Relaxed structures from a DFT study of an adlayer of CHC on Si-terminated Mo5Si3(110)

They can include metastable forms and reference structures, such as a clean host or a free molecule. Learned potentials proposed many of the starting structures, and made any amorphous part.

A slab (C20H10Mo30Si24), relaxed in rev-vdW-DF2 with the first 21 atoms held:
84
Lattice="10.0396 0 0 -0.743 10.012 0 0 0 25" pbc="T T F"
Si 9.141 0.834 6
Si 7.344 2.503 6
Si 5.547 4.172 6
Si 3.75 5.84 6
Si 1.953 7.509 6
Si 0.156 9.178 6
Mo 6.842 0.161 7.01
Mo 1.4 1.508 7.01
Mo 3.248 3.498 7.01
Mo 7.846 4.845 7.01
Mo -0.346 6.835 7.01
Mo 4.251 8.183 7.01
Si 4.121 0.834 7.129
Si 0.527 4.172 7.129
Si 6.973 7.509 7.129
Mo 8.93 2.409 8.058
Mo 5.758 2.597 8.058
Mo 5.335 5.746 8.058
Mo 2.164 5.935 8.058
Mo 1.741 9.083 8.058
Mo 8.61 9.272 8.058
Si 0.799 0.899 9.324
Si 3.868 4.122 9.342
Si 3.626 7.471 9.342
Mo 5.042 0.007 9.429
Mo 3.25 1.637 9.416
Si 7.199 4.129 9.358
Si 0.261 7.491 9.416
Si 7.487 0.839 9.51
Mo 1.405 3.368 9.463
Mo -0.342 4.996 9.473
Mo 7.855 6.678 9.493
Mo 6.103 8.329 9.533
Mo 8.751 9.4 10.628
Mo 5.241 5.652 10.657
Mo 1.745 9.032 10.736
Mo 5.77 2.564 10.813
Mo 2.122 5.926 10.809
Mo 8.973 2.431 10.902
Mo 1.527 1.489 11.712
Mo 3.258 3.582 11.723
Mo 7.847 4.852 11.689
Si 4.168 0.769 11.759
Si 6.78 7.311 11.802
Mo 4.115 8.23 11.751
Si 0.479 4.395 11.906
Mo -0.456 7.188 11.99
Mo 7.258 0.036 12.184
C 6.287 5.6 12.673
Si 3.952 5.85 12.804
Si 7.348 2.486 12.863
Si 1.948 7.396 12.871
C 8.513 9.219 12.877
C 3.145 1.727 13.017
C -0.123 2.051 12.981
Si 0.418 9.455 12.998
C 0.75 3.118 13.241
C 9.057 5.369 13.234
C 7.686 8.096 13.189
Si 5.196 3.5 13.286
C 4.778 9.16 13.377
C 5.449 5.311 13.842
Si 8.953 0.773 13.89
C 3.667 2.687 13.888
C 9.527 6.309 13.995
C 5.483 9.943 14.132
H 1.217 3.288 14.217
H 7.448 7.828 14.231
C 7.642 2.965 14.625
C 2.261 6.744 14.575
H 3.075 3.128 14.701
C 0.965 9.568 14.744
H 5.753 5.587 14.863
H -0.313 6.617 15.015
H 6.284 0.374 15.119
C 8.87 0.345 15.663
C 2.495 6.265 15.678
C 7.765 3.348 15.78
C 1.463 9.748 15.843
H 2.738 5.843 16.633
H 7.902 3.664 16.794
H 1.896 9.893 16.811
C 7.996 9.966 16.807
H 7.906 9.629 17.82

A slab (C20H10Mo30Si24), relaxed in rev-vdW-DF2 with the first 21 atoms held:
84
Lattice="10.0396 0 0 -0.743 10.012 0 0 0 25" pbc="T T F"
Si 9.141 0.834 6
Si 7.344 2.503 6
Si 5.547 4.172 6
Si 3.75 5.84 6
Si 1.953 7.509 6
Si 0.156 9.178 6
Mo 6.842 0.161 7.01
Mo 1.4 1.508 7.01
Mo 3.248 3.498 7.01
Mo 7.846 4.845 7.01
Mo -0.346 6.835 7.01
Mo 4.251 8.183 7.01
Si 4.121 0.834 7.129
Si 0.527 4.172 7.129
Si 6.973 7.509 7.129
Mo 8.93 2.409 8.058
Mo 5.758 2.597 8.058
Mo 5.335 5.746 8.058
Mo 2.164 5.935 8.058
Mo 1.741 9.083 8.058
Mo 8.61 9.272 8.058
Si 0.888 0.874 9.29
Si 7.404 0.848 9.379
Mo 3.269 1.68 9.434
Mo 1.419 3.365 9.408
Si 3.849 4.169 9.388
Si 7.153 4.199 9.402
Si 0.29 7.5 9.388
Si 3.599 7.457 9.395
Mo -0.356 4.991 9.526
Mo 7.862 6.72 9.481
Mo 6.067 8.322 9.478
Mo 4.243 10.005 9.476
Mo 8.661 9.55 10.545
Mo 8.933 2.422 10.695
Mo 5.21 5.688 10.748
Mo 5.73 2.571 10.797
Mo 2.089 5.876 10.835
Mo 1.655 9.079 10.804
Si 4.01 0.888 11.844
Mo 1.402 1.501 11.771
Si 0.609 4.039 11.849
Mo 7.883 4.743 11.802
Mo -0.515 7.224 11.833
Si 6.89 7.53 11.817
Mo 4.099 8.262 11.769
Mo 6.912 0.002 11.872
Mo 3.344 3.596 11.961
Si 7.384 2.381 12.645
C 6.25 6.028 12.634
C 8.067 8.832 12.579
Si 9.274 0.844 12.883
Si 3.922 5.894 12.894
Si 1.885 7.362 12.868
C 9.37 5.737 13.061
C 4.162 9.961 13.124
Si 0.655 9.55 13.306
C 2.055 2.517 13.405
Si 5.429 3.573 13.403
C 9.601 4.452 13.392
C 9.079 8.626 13.609
C 5.226 9.338 13.63
C 6.484 5.102 13.655
C 2.741 3.347 14.105
H 9.499 3.865 14.306
H 7.044 5.327 14.571
C 1.471 6.882 14.595
H 8.844 8.143 14.565
H 5.484 8.914 14.602
C 9.114 1.247 14.673
C 4.215 6.136 14.702
C 1.533 9.816 14.888
C 5.55 2.621 14.972
H 2.98 3.769 15.072
C 1.047 6.516 15.679
C 9.063 1.572 15.848
C 2.819 0.116 15.931
C 4.471 6.342 15.876
C 5.697 2.049 16.039
H 0.72 6.204 16.65
H 3.297 0.393 16.848
H 9.022 1.859 16.88
H 4.663 6.52 16.914
H 5.838 1.524 16.962

A slab (C20H10Mo30Si24), relaxed in rev-vdW-DF2 with the first 21 atoms held:
84
Lattice="10.0396 0 0 -0.743 10.012 0 0 0 25" pbc="T T F"
Si 9.141 0.834 6
Si 7.344 2.503 6
Si 5.547 4.172 6
Si 3.75 5.84 6
Si 1.953 7.509 6
Si 0.156 9.178 6
Mo 6.842 0.161 7.01
Mo 1.4 1.508 7.01
Mo 3.248 3.498 7.01
Mo 7.846 4.845 7.01
Mo -0.346 6.835 7.01
Mo 4.251 8.183 7.01
Si 4.121 0.834 7.129
Si 0.527 4.172 7.129
Si 6.973 7.509 7.129
Mo 8.93 2.409 8.058
Mo 5.758 2.597 8.058
Mo 5.335 5.746 8.058
Mo 2.164 5.935 8.058
Mo 1.741 9.083 8.058
Mo 8.61 9.272 8.058
Si 0.894 0.886 9.295
Si 7.394 0.858 9.377
Mo 3.285 1.692 9.443
Mo 1.428 3.371 9.404
Si 3.874 4.168 9.405
Si 7.141 4.207 9.406
Si 0.305 7.491 9.387
Si 3.604 7.451 9.394
Mo -0.351 4.996 9.522
Mo 7.864 6.722 9.482
Mo 6.068 8.323 9.485
Mo 4.236 9.997 9.47
Mo 8.659 9.533 10.509
Mo 8.929 2.449 10.695
Mo 5.768 2.573 10.836
Mo 5.232 5.694 10.77
Mo 2.104 5.892 10.841
Mo 1.643 9.098 10.807
Si 4.019 0.913 11.849
Mo 1.416 1.517 11.793
Si 0.617 4.053 11.84
Mo 7.912 4.735 11.8
Mo -0.51 7.266 11.835
Si 6.883 7.509 11.829
Mo 4.08 8.277 11.767
Mo 6.16 10.001 11.836
Mo 3.341 3.615 11.974
C 8.037 8.836 12.573
Si 9.278 0.794 12.664
C 6.294 5.993 12.659
Si 7.473 2.374 12.802
Si 3.923 5.915 12.892
Si 1.878 7.388 12.877
C 9.392 5.776 13.049
C 4.155 9.967 13.126
Si 0.617 9.578 13.336
C 2.041 2.552 13.424
Si 5.388 3.562 13.425
C 9.619 4.495 13.386
C 9.034 8.665 13.628
C 5.236 9.355 13.612
C 6.51 5.052 13.671
C 2.706 3.4 14.12
H 9.549 3.938 14.32
C 8.37 1.89 14.376
H 7.063 5.266 14.594
C 1.473 6.919 14.611
H 8.795 8.158 14.571
H 5.508 8.934 14.583
C 4.234 6.175 14.692
C 5.405 2.657 15.027
C 1.404 9.878 14.963
H 2.933 3.846 15.079
C 8.945 1.463 15.382
C 1.058 6.558 15.7
C 4.497 6.398 15.861
C 2.619 0.197 16.036
C 5.475 2.144 16.13
H 9.524 1.049 16.187
H 0.738 6.246 16.673
H 4.699 6.591 16.895
H 3.05 0.485 16.972
H 5.559 1.679 17.091

A slab (C24H12Mo30Si24), relaxed in rev-vdW-DF2 with the first 21 atoms held:
90
Lattice="10.0396 0 0 -0.743 10.012 0 0 0 25" pbc="T T F"
Si 9.141 0.834 6
Si 7.344 2.503 6
Si 5.547 4.172 6
Si 3.75 5.84 6
Si 1.953 7.509 6
Si 0.156 9.178 6
Mo 6.842 0.161 7.01
Mo 1.4 1.508 7.01
Mo 3.248 3.498 7.01
Mo 7.846 4.845 7.01
Mo -0.346 6.835 7.01
Mo 4.251 8.183 7.01
Si 4.121 0.834 7.129
Si 0.527 4.172 7.129
Si 6.973 7.509 7.129
Mo 8.93 2.409 8.058
Mo 5.758 2.597 8.058
Mo 5.335 5.746 8.058
Mo 2.164 5.935 8.058
Mo 1.741 9.083 8.058
Mo 8.61 9.272 8.058
Si 7.452 0.841 9.306
Si 7.211 4.191 9.325
Mo 5.003 0 9.428
Si 0.76 0.837 9.378
Mo -0.344 4.959 9.442
Si 0.307 7.452 9.374
Si 3.573 7.499 9.394
Mo 1.441 3.355 9.47
Si 3.883 4.18 9.474
Mo 7.866 6.674 9.454
Mo 6.093 8.295 9.455
Mo 3.23 1.642 9.555
Mo 5.849 2.687 10.714
Mo 8.896 2.308 10.76
Mo 5.364 5.789 10.829
Mo 1.59 9.098 10.752
Mo 8.565 9.213 10.769
Mo 2.179 5.975 10.86
Mo 6.832 0.211 11.655
Mo 7.907 4.617 11.693
Mo 4.197 8.238 11.738
Si 4.115 0.712 11.815
Si 0.592 4.198 11.835
Mo 1.128 1.538 11.883
Mo -0.317 6.936 11.852
Mo 3.451 3.571 12.025
Si 6.997 7.586 11.957
C 6.514 5.886 12.577
C 2.504 9.162 12.591
Si 9.007 0.677 12.87
Si 7.15 2.523 12.909
Si 3.916 5.941 12.86
Si 0.208 9.16 12.884
C 5.202 2.705 13.027
C 9.437 5.037 13.025
C 5.88 8.474 13.122
C 1.832 3.117 13.215
C 4.116 1.813 13.258
Si 1.662 6.767 13.423
C 5.307 9.611 13.492
C 2.744 8.297 13.645
C 6.686 5.127 13.723
C 9.457 6.195 13.749
C 1.076 2.248 13.865
Si 5.141 4.155 14.139
H 3.64 1.665 14.233
H 4.828 9.985 14.398
H 7.325 5.462 14.548
C 8.715 0.026 14.567
C 4.449 6.336 14.621
H 3.241 8.55 14.581
C 7.713 2.663 14.661
C 0.557 9.279 14.703
H 9.215 6.478 14.773
H 0.688 2.05 14.862
C 1.603 5.813 15.003
C 7.571 9.43 15.544
C 8.106 2.928 15.785
C 4.711 3.553 15.807
C 4.73 6.693 15.759
C 0.87 9.382 15.877
C 1.549 5.188 16.048
H 7.262 8.901 16.423
H 8.439 3.114 16.785
H 4.97 6.925 16.778
C 4.408 3.059 16.877
H 1.117 9.454 16.916
H 1.565 4.623 16.957
H 4.154 2.628 17.824

A slab (C24H12Mo30Si24), relaxed in rev-vdW-DF2 with the first 21 atoms held:
90
Lattice="10.0396 0 0 -0.743 10.012 0 0 0 25" pbc="T T F"
Si 9.141 0.834 6
Si 7.344 2.503 6
Si 5.547 4.172 6
Si 3.75 5.84 6
Si 1.953 7.509 6
Si 0.156 9.178 6
Mo 6.842 0.161 7.01
Mo 1.4 1.508 7.01
Mo 3.248 3.498 7.01
Mo 7.846 4.845 7.01
Mo -0.346 6.835 7.01
Mo 4.251 8.183 7.01
Si 4.121 0.834 7.129
Si 0.527 4.172 7.129
Si 6.973 7.509 7.129
Mo 8.93 2.409 8.058
Mo 5.758 2.597 8.058
Mo 5.335 5.746 8.058
Mo 2.164 5.935 8.058
Mo 1.741 9.083 8.058
Mo 8.61 9.272 8.058
Si 7.241 4.244 9.298
Si 0.258 7.374 9.301
Mo 4.99 0.009 9.449
Si 0.755 0.838 9.401
Si 7.455 0.819 9.42
Mo -0.355 4.942 9.426
Mo 7.846 6.714 9.428
Si 3.564 7.503 9.431
Mo 3.239 1.673 9.466
Mo 1.434 3.342 9.474
Si 3.877 4.187 9.48
Mo 6.071 8.324 9.513
Mo 5.944 2.744 10.631
Mo 1.444 8.97 10.582
Mo 8.968 2.322 10.803
Mo 5.298 5.833 10.812
Mo 8.508 9.31 10.821
Mo 2.167 5.887 10.89
Si 3.893 0.755 11.677
Mo 7.878 4.763 11.669
Si 0.583 4.116 11.826
Mo -0.318 6.889 11.776
Mo 4.021 8.295 11.838
Mo 6.503 0.418 11.891
Si 7.082 7.482 11.877
Mo 1.306 1.479 11.976
Mo 3.709 3.379 12.099
C 6.358 5.85 12.573
C 2.158 9.454 12.564
Si 3.878 5.785 12.841
Si 8.973 0.739 12.879
C 5.688 2.55 12.913
C 5.971 8.42 12.941
Si 0.152 9.08 12.903
C 9.508 4.978 13.002
C 4.795 1.469 13.109
Si 7.584 2.8 13.063
Si 1.679 6.87 13.324
C 2.368 2.764 13.473
C 2.564 8.507 13.583
C 5.19 9.226 13.606
C 6.647 5.113 13.713
C 9.371 6.16 13.657
H 4.436 1.186 14.109
C 1.483 2.036 14.07
Si 5.222 3.957 14.076
H 7.233 5.531 14.536
C 8.568 0.236 14.598
C 4.335 6.287 14.577
H 2.926 8.821 14.565
H 4.91 9.416 14.637
H 9.161 6.445 14.689
C 8.146 3 14.813
C 0.212 8.99 14.755
C 1.593 5.867 14.877
H 1.067 1.727 15.024
C 4.878 3.334 15.75
C 4.678 6.686 15.681
C 7.354 9.886 15.664
C 1.561 5.122 15.842
C 8.547 3.336 15.914
C 0.406 8.796 15.942
H 7.003 9.576 16.626
H 1.603 4.454 16.677
H 4.968 6.983 16.668
C 4.608 2.842 16.829
H 8.889 3.59 16.896
H 0.554 8.62 16.988
H 4.386 2.413 17.785

A slab (C24H12Mo30Si24), relaxed in rev-vdW-DF2 with the first 21 atoms held:
90
Lattice="10.0396 0 0 -0.743 10.012 0 0 0 25" pbc="T T F"
Si 9.141 0.834 6
Si 7.344 2.503 6
Si 5.547 4.172 6
Si 3.75 5.84 6
Si 1.953 7.509 6
Si 0.156 9.178 6
Mo 6.842 0.161 7.01
Mo 1.4 1.508 7.01
Mo 3.248 3.498 7.01
Mo 7.846 4.845 7.01
Mo -0.346 6.835 7.01
Mo 4.251 8.183 7.01
Si 4.121 0.834 7.129
Si 0.527 4.172 7.129
Si 6.973 7.509 7.129
Mo 8.93 2.409 8.058
Mo 5.758 2.597 8.058
Mo 5.335 5.746 8.058
Mo 2.164 5.935 8.058
Mo 1.741 9.083 8.058
Mo 8.61 9.272 8.058
Si 0.74 0.828 9.37
Si 7.487 0.851 9.361
Mo 1.438 3.349 9.442
Si 3.925 4.161 9.41
Si 7.167 4.158 9.393
Si 0.253 7.481 9.35
Si 3.589 7.501 9.37
Mo 6.112 8.316 9.443
Mo 4.282 10.006 9.432
Mo 3.26 1.639 9.454
Mo -0.34 4.961 9.501
Mo 7.846 6.662 9.465
Mo 1.597 9.011 10.744
Mo 8.963 2.422 10.753
Mo 5.279 5.82 10.801
Mo 8.617 9.284 10.811
Mo 5.756 2.561 10.877
Mo 2.125 6.003 10.85
Mo 1.489 1.455 11.68
Mo 4.277 8.268 11.701
Mo 6.988 0.205 11.765
Si 4.114 0.743 11.782
Mo 3.166 3.726 11.751
Mo 7.719 4.773 11.778
Mo -0.375 6.887 11.82
Si 0.502 4.193 11.97
Si 7 7.433 11.952
C -0.147 2.465 12.599
C 2.654 9.215 12.587
C 4.53 2.403 12.736
C 6.14 5.705 12.68
Si 7.462 2.487 12.812
Si 3.928 5.911 12.917
Si 0.237 9.114 12.871
C 3.116 1.937 13.021
C 9.345 5.034 13.142
C 5.897 8.354 13.096
Si 1.625 6.861 13.347
Si 8.897 0.212 13.409
C 5.405 9.535 13.516
C 8.867 6.201 13.595
C 2.774 8.326 13.635
C 0.087 1.632 13.668
C 6.384 4.75 13.693
Si 4.828 3.731 13.93
H 2.887 1.783 14.084
H 8.365 6.535 14.505
H 4.957 9.858 14.461
H 0.631 1.883 14.583
C 7.489 2.381 14.645
H 6.934 4.991 14.607
H 3.289 8.514 14.577
C 4.334 6.302 14.691
C 0.664 9.33 14.663
C 1.375 5.944 14.924
C 7.829 9.296 14.978
C 4.258 3.294 15.607
C 0.922 9.545 15.836
C 7.404 2.287 15.858
C 4.597 6.559 15.854
C 1.145 5.334 15.953
C 7.564 8.688 16
C 3.839 2.914 16.684
H 7.334 2.176 16.921
H 0.966 4.786 16.855
H 4.797 6.749 16.889
H 7.364 8.15 16.904
H 1.13 9.693 16.875
H 3.474 2.593 17.639

A slab (C24H12Mo30Si24), relaxed in rev-vdW-DF2 with the first 21 atoms held:
90
Lattice="10.0396 0 0 -0.743 10.012 0 0 0 25" pbc="T T F"
Si 9.141 0.834 6
Si 7.344 2.503 6
Si 5.547 4.172 6
Si 3.75 5.84 6
Si 1.953 7.509 6
Si 0.156 9.178 6
Mo 6.842 0.161 7.01
Mo 1.4 1.508 7.01
Mo 3.248 3.498 7.01
Mo 7.846 4.845 7.01
Mo -0.346 6.835 7.01
Mo 4.251 8.183 7.01
Si 4.121 0.834 7.129
Si 0.527 4.172 7.129
Si 6.973 7.509 7.129
Mo 8.93 2.409 8.058
Mo 5.758 2.597 8.058
Mo 5.335 5.746 8.058
Mo 2.164 5.935 8.058
Mo 1.741 9.083 8.058
Mo 8.61 9.272 8.058
Si 0.729 0.82 9.379
Si 7.489 0.824 9.376
Mo 1.423 3.334 9.442
Si 3.894 4.162 9.377
Si 7.175 4.157 9.378
Mo 7.869 6.672 9.442
Si 0.3 7.498 9.376
Si 3.58 7.495 9.379
Mo 4.275 10.009 9.442
Mo 3.253 1.632 9.465
Mo -0.341 4.969 9.465
Mo 6.104 8.306 9.465
Mo 8.861 2.414 10.797
Mo 5.743 2.608 10.846
Mo 5.268 5.752 10.796
Mo 2.149 5.944 10.847
Mo 1.673 9.088 10.796
Mo 8.594 9.281 10.847
Mo 1.37 1.506 11.722
Mo 7.815 4.842 11.722
Mo 4.22 8.18 11.722
Mo 6.842 0.247 11.814
Mo 3.249 3.583 11.814
Mo -0.346 6.921 11.814
Si 4.116 0.8 11.916
Si 0.521 4.138 11.916
Si 6.965 7.477 11.918
C 9.802 2.419 12.635
C 6.208 5.757 12.636
C 2.612 9.093 12.636
Si 7.459 2.505 12.878
Si 3.865 5.843 12.878
Si 0.271 9.181 12.877
C 2.973 1.675 13.086
C 9.416 5.013 13.085
C 5.821 8.352 13.087
Si 8.779 0.124 13.388
Si 5.186 3.462 13.389
Si 1.59 6.797 13.389
C 2.496 2.834 13.571
C 8.943 6.172 13.573
C 5.345 9.511 13.572
C -0.041 1.521 13.67
C 6.404 4.86 13.671
C 2.809 8.195 13.67
H 2.024 3.139 14.508
H 8.472 6.478 14.51
H 4.872 9.817 14.508
H 0.463 1.708 14.618
H 6.909 5.047 14.618
H 3.313 8.382 14.618
C 7.81 2.619 14.687
C 4.215 5.955 14.687
C 0.621 9.293 14.687
C 4.876 2.565 14.976
C 1.28 5.901 14.976
C 7.726 9.237 14.974
C 8.026 2.743 15.881
C 4.429 6.078 15.881
C 0.834 9.415 15.881
C 4.601 1.996 16.018
C 1.005 5.336 16.02
C 7.451 8.667 16.015
H 4.379 1.491 16.936
H 8.193 2.814 16.936
H 0.784 4.835 16.941
H 4.595 6.147 16.936
H 7.229 8.16 16.933
H 0.999 9.483 16.937

A slab (C26H13Mo30Si24), relaxed in rev-vdW-DF2 with the first 21 atoms held:
93
Lattice="10.0396 0 0 -0.743 10.012 0 0 0 25" pbc="T T F"
Si 9.141 0.834 6
Si 7.344 2.503 6
Si 5.547 4.172 6
Si 3.75 5.84 6
Si 1.953 7.509 6
Si 0.156 9.178 6
Mo 6.842 0.161 7.01
Mo 1.4 1.508 7.01
Mo 3.248 3.498 7.01
Mo 7.846 4.845 7.01
Mo -0.346 6.835 7.01
Mo 4.251 8.183 7.01
Si 4.121 0.834 7.129
Si 0.527 4.172 7.129
Si 6.973 7.509 7.129
Mo 8.93 2.409 8.058
Mo 5.758 2.597 8.058
Mo 5.335 5.746 8.058
Mo 2.164 5.935 8.058
Mo 1.741 9.083 8.058
Mo 8.61 9.272 8.058
Si 7.22 4.202 9.322
Mo 5.016 0.012 9.412
Si 0.781 0.81 9.395
Si 7.514 0.799 9.36
Mo 3.23 1.653 9.428
Si 3.838 4.17 9.409
Mo -0.355 5.018 9.42
Mo 7.87 6.703 9.407
Si 0.249 7.508 9.414
Si 3.623 7.547 9.428
Mo 1.415 3.334 9.472
Mo 6.115 8.367 9.461
Mo 8.828 2.454 10.695
Mo 5.761 2.646 10.707
Mo 5.316 5.685 10.743
Mo 2.175 5.936 10.764
Mo 1.627 9.023 10.78
Mo 8.697 9.37 10.952
Si 4.127 0.666 11.698
Si 0.449 4.149 11.706
Si 7.052 7.48 11.687
Mo 6.845 0.51 11.829
Mo 1.196 1.633 11.815
Mo 7.716 4.819 11.765
Mo 3.493 3.331 11.932
Mo 4.422 8.193 11.878
Mo -0.245 6.622 11.973
C 0.296 8.786 12.518
Si 3.639 5.86 12.712
C 1.536 6.292 12.811
C 9.012 8.378 12.828
Si 9.135 0.886 12.893
C 3.013 1.572 12.889
Si 7.414 2.675 12.964
C 4.554 9.807 13.14
Si 5.671 4.628 13.207
C 0.804 3.279 13.338
C 6.077 7.802 13.3
C 8.52 5.492 13.475
C 6.129 0.547 13.835
C 4.501 3.137 13.826
H 8.554 8.393 13.819
C 2.224 1.066 13.917
C 2.329 6.254 14.008
Si 3.182 7.999 14.046
Si 1.277 9.267 14.068
C 9.318 6.047 14.275
C 6.612 7.73 14.418
C 0.633 3.664 14.507
C 9.139 0.571 14.689
H 1.899 1.726 14.725
C 7.575 2.957 14.781
H 6.429 0.748 14.857
C 4.639 2.627 14.949
C 5.483 5.379 14.906
H 1.983 5.814 14.948
H -0.293 6.493 15.155
H 7.085 7.672 15.376
H 0.451 3.811 15.553
C 3.941 8.332 15.693
C 0.623 8.684 15.695
C 9.084 0.396 15.893
C 7.616 3.334 15.94
H 4.77 2.269 15.951
C 5.214 5.636 16.069
C 0.505 8.184 16.802
C 4.313 8.805 16.754
H 9.066 0.261 16.955
H 7.653 3.682 16.952
H 4.986 5.925 17.073
H 4.654 9.189 17.694
H 0.369 7.774 17.783

A slab (C26H13Mo30Si24), relaxed in rev-vdW-DF2 with the first 21 atoms held:
93
Lattice="10.0396 0 0 -0.743 10.012 0 0 0 25" pbc="T T F"
Si 9.141 0.834 6
Si 7.344 2.503 6
Si 5.547 4.172 6
Si 3.75 5.84 6
Si 1.953 7.509 6
Si 0.156 9.178 6
Mo 6.842 0.161 7.01
Mo 1.4 1.508 7.01
Mo 3.248 3.498 7.01
Mo 7.846 4.845 7.01
Mo -0.346 6.835 7.01
Mo 4.251 8.183 7.01
Si 4.121 0.834 7.129
Si 0.527 4.172 7.129
Si 6.973 7.509 7.129
Mo 8.93 2.409 8.058
Mo 5.758 2.597 8.058
Mo 5.335 5.746 8.058
Mo 2.164 5.935 8.058
Mo 1.741 9.083 8.058
Mo 8.61 9.272 8.058
Si 3.834 4.148 9.317
Si 7.227 4.169 9.316
Si 0.758 0.775 9.442
Si 7.462 0.826 9.372
Mo 3.216 1.65 9.42
Si 3.678 7.52 9.377
Mo 6.106 8.363 9.441
Mo 4.977 0.016 9.474
Mo 1.401 3.35 9.459
Mo -0.338 5.025 9.465
Mo 7.878 6.719 9.476
Si 0.255 7.528 9.489
Mo 5.29 5.616 10.65
Mo 8.87 2.423 10.69
Mo 2.259 5.954 10.699
Mo 5.77 2.595 10.784
Mo 1.793 8.999 10.774
Mo 8.606 9.301 10.952
Mo 7.789 4.796 11.726
Si 6.75 7.33 11.715
Si 4.19 0.84 11.799
Mo 1.289 1.601 11.812
Mo 3.443 3.42 11.759
Si 0.563 4.083 11.824
Mo 6.929 0.327 11.85
Mo 4.206 8.067 11.884
Mo -0.225 6.621 12.052
C 2.63 0.112 12.511
C 1.401 5.614 12.663
Si 3.778 5.812 12.794
Si 9.288 0.882 12.882
Si 7.452 2.568 12.914
C 7.654 8.373 12.898
C 9.08 8.351 12.869
Si 5.611 4.242 12.963
C 4.579 9.637 13.123
C 0.793 2.872 13.472
C 8.442 5.449 13.487
C 3.784 2.647 13.64
C 5.068 7.216 13.62
C 1.901 0.306 13.679
H 7.144 8.777 13.782
C 6.123 0.348 13.861
C 2.265 5.798 13.869
Si 2.41 7.708 13.879
Si 0.31 8.715 14.158
C 9.25 5.934 14.32
H 2.275 0.975 14.465
C 0.57 3.292 14.615
C 9.147 0.516 14.669
C 4.028 2.142 14.745
C 7.539 2.83 14.728
C 5.729 7.117 14.666
C 5.322 4.569 14.786
H 2.134 5.184 14.769
H 6.379 0.632 14.876
H -0.305 6.131 15.258
H 6.403 7.048 15.496
C 3.075 8.343 15.49
H 0.304 3.572 15.613
H 4.229 1.763 15.727
C 8.918 0.313 15.848
C 7.585 3.131 15.908
C 4.903 4.848 15.899
C -0.007 8.297 15.928
C 3.396 8.86 16.547
H 8.751 0.145 16.891
H 7.608 3.423 16.938
H 4.54 5.114 16.872
C -0.065 7.909 17.082
H 3.68 9.29 17.487
H -0.118 7.596 18.105

A slab (C26H13Mo30Si24), relaxed in rev-vdW-DF2 with the first 21 atoms held:
93
Lattice="10.0396 0 0 -0.743 10.012 0 0 0 25" pbc="T T F"
Si 9.141 0.834 6
Si 7.344 2.503 6
Si 5.547 4.172 6
Si 3.75 5.84 6
Si 1.953 7.509 6
Si 0.156 9.178 6
Mo 6.842 0.161 7.01
Mo 1.4 1.508 7.01
Mo 3.248 3.498 7.01
Mo 7.846 4.845 7.01
Mo -0.346 6.835 7.01
Mo 4.251 8.183 7.01
Si 4.121 0.834 7.129
Si 0.527 4.172 7.129
Si 6.973 7.509 7.129
Mo 8.93 2.409 8.058
Mo 5.758 2.597 8.058
Mo 5.335 5.746 8.058
Mo 2.164 5.935 8.058
Mo 1.741 9.083 8.058
Mo 8.61 9.272 8.058
Si 0.777 0.837 9.339
Si 3.857 4.191 9.328
Si 7.518 0.843 9.357
Si 7.213 4.178 9.409
Mo 7.89 6.716 9.396
Si 0.305 7.518 9.358
Si 3.618 7.527 9.368
Mo 6.118 8.32 9.413
Mo 3.249 1.632 9.462
Mo 1.39 3.336 9.504
Mo -0.37 5.013 9.451
Mo 4.292 10.007 9.505
Mo 2.182 5.891 10.71
Mo 8.888 2.517 10.758
Mo 5.702 2.556 10.759
Mo 5.329 5.695 10.76
Mo 1.731 9.062 10.822
Mo 8.64 9.45 10.845
Mo 6.821 0.137 11.655
Mo 3.213 3.429 11.67
Mo 1.275 1.379 11.813
Mo -0.12 6.883 11.775
Si 7.216 7.496 11.779
Mo 4.178 7.953 11.819
Si 4.079 0.774 11.912
Si 0.437 4.255 11.924
Mo 7.711 4.969 11.873
C 0.092 9.135 12.418
C 8.9 8.415 12.744
Si 9.054 1.04 12.843
Si 5.473 4.015 12.846
Si 3.566 5.716 12.82
C 6.309 1.928 12.866
C 6.032 8.482 12.891
C 2.871 2.098 13.085
C 5.463 0.903 13.257
Si 7.774 2.988 13.423
C 0.621 4.01 13.723
C 1.273 6.996 13.652
C 5.152 7.879 13.686
H 8.433 8.465 13.735
C 7.383 5.704 13.796
Si 2.69 8.163 13.805
C 0.119 6.545 13.939
C 2.08 1.447 14.007
Si 0.976 9.666 14.06
H 5.398 0.47 14.262
C 8.49 0.399 14.45
C 5.203 3.555 14.608
C 3.412 5.678 14.65
H 9.379 6.313 14.658
H 5.161 7.412 14.666
H 1.589 2.061 14.773
C 0.749 3.983 14.938
C 7.165 6.111 14.941
C 8.06 3.126 15.249
C 7.178 10 15.448
C 3.292 8.612 15.516
C 4.934 3.029 15.671
C 0.194 9.25 15.663
C 3.325 5.74 15.864
H 0.837 3.99 16.003
H 6.965 6.369 15.962
H 6.693 9.641 16.332
C 8.214 3.184 16.454
H 4.709 2.584 16.619
C 3.653 9.124 16.566
C -0.056 8.885 16.797
H 3.259 5.793 16.931
H 8.35 3.225 17.515
H 3.93 9.559 17.505
H -0.31 8.57 17.789
